Relaxed crystal structures

InSiO3 (P1), no spin, relaxed in r2SCAN:
{"group": "P1", "cell": {"a": 5.238, "b": 5.485, "c": 4.699, "alpha": 96.53, "beta": 104.98, "gamma": 99.04}, "sites": [["In", "1a", 0.6922, 0.3078, 0], ["In", "1a", 0.2862, 0.7363, -0.1413], ["Si", "1a", 0.1408, 0.1871, 0.3417], ["Si", "1a", 0.7405, 0.7735, 0.5281], ["O", "1a", 0.0115, -0.0616, 0.4749], ["O", "1a", 0.3311, 0.3843, 0.6342], ["O", "1a", 0.5542, 0.6217, 0.2086], ["O", "1a", 0.3173, 0.0876, 0.1276], ["O", "1a", 0.8749, 0.5891, 0.7488], ["O", "1a", 0.5795, 0.9418, 0.6948]]}

Zn2SiO4 (Pnma), relaxed in r2SCAN:
{"group": "Pnma", "cell": {"a": 10.279, "b": 6.657, "c": 5.064}, "sites": [["Zn", "8d", 0.156, 0.0005, 0.1754], ["Si", "4c", 0.4079, 0.25, 0.1767], ["O", "4c", 0.0606, 0.25, 0.2382], ["O", "4c", 0.3879, 0.25, 0.8566], ["O", "8d", 0.1629, 0.5497, 0.7949]]}

K2Si4O9 (P-1), relaxed in r2SCAN:
{"group": "P-1", "cell": {"a": 4.936, "b": 8.368, "c": 12.13, "alpha": 70.93, "beta": 89.74, "gamma": 89.05}, "sites": [["K", "2i", 0.2364, 0.4348, 0.1385], ["K", "2i", 0.2576, 0.9127, 0.6524], ["Si", "2i", 0.2048, 0.9418, 0.1459], ["Si", "2i", 0.2098, 0.6991, 0.3993], ["Si", "2i", 0.2842, 0.3174, 0.4462], ["Si", "2i", 0.2945, 0.8302, 0.9373], ["O", "2i", 0.0996, 0.2713, 0.5662], ["O", "2i", 0.1076, 0.9942, 0.86], ["O", "2i", 0.2317, 0.2052, 0.368], ["O", "2i", 0.2425, 0.8074, 0.0761], ["O", "2i", 0.2424, 0.5206, 0.3757], ["O", "2i", 0.2485, 0.6649, 0.9073], ["O", "2i", 0.2858, 0.8495, 0.2812], ["O", "2i", 0.3924, 0.1046, 0.0923], ["O", "2i", 0.4022, 0.7096, 0.5039]]}

Li2Si2O5 (Ccc2), no spin, relaxed in r2SCAN:
{"group": "Ccc2", "cell": {"a": 5.803, "b": 14.636, "c": 4.778}, "sites": [["Li", "8d", 0.3481, 0.0572, 0.011], ["Si", "8d", 0.1557, 0.1479, 0.509], ["O", "8d", 0.3309, 0.0713, 0.4139], ["O", "8d", 0.0944, 0.1374, 0.8448], ["O", "4c", 0.25, 0.25, 0.4504]]}

MgSiO3 (C2/c), relaxed in r2SCAN:
{"group": "C2/c", "cell": {"a": 10.064, "b": 8.719, "c": 5.309, "beta": 112.5}, "sites": [["Mg", "4e", 0, 0.0976, 0.25], ["Mg", "4e", 0, 0.7378, 0.25], ["Si", "8f", 0.2081, 0.4097, 0.2039], ["O", "8f", 0.1183, 0.0931, 0.6647], ["O", "8f", 0.1222, 0.2521, 0.1579], ["O", "8f", 0.1513, 0.4709, 0.8827]]}

Na2SiO3 (Cmc21), relaxed in HSEsol:
{"group": "Cmc2_1", "cell": {"a": 10.463, "b": 6.047, "c": 4.769}, "sites": [["Na", "8b", 0.1657, 0.3393, 0], ["Si", "4a", 0, 0.158, 0.5379], ["O", "8b", 0.1298, 0.2883, 0.4812], ["O", "4a", 0, 0.086, 0.8769]]}

Tm2Si2O7 (C2/m), relaxed in r2SCAN:
{"group": "C2/m", "cell": {"a": 6.773, "b": 8.844, "c": 4.718, "beta": 102.02}, "sites": [["Tm", "4g", 0, 0.3073, 0], ["Si", "4i", 0.2201, 0, 0.4117], ["O", "2c", 0, 0, 0.5], ["O", "4i", 0.384, 0, 0.7162], ["O", "8j", 0.2366, 0.1513, 0.2199]]}
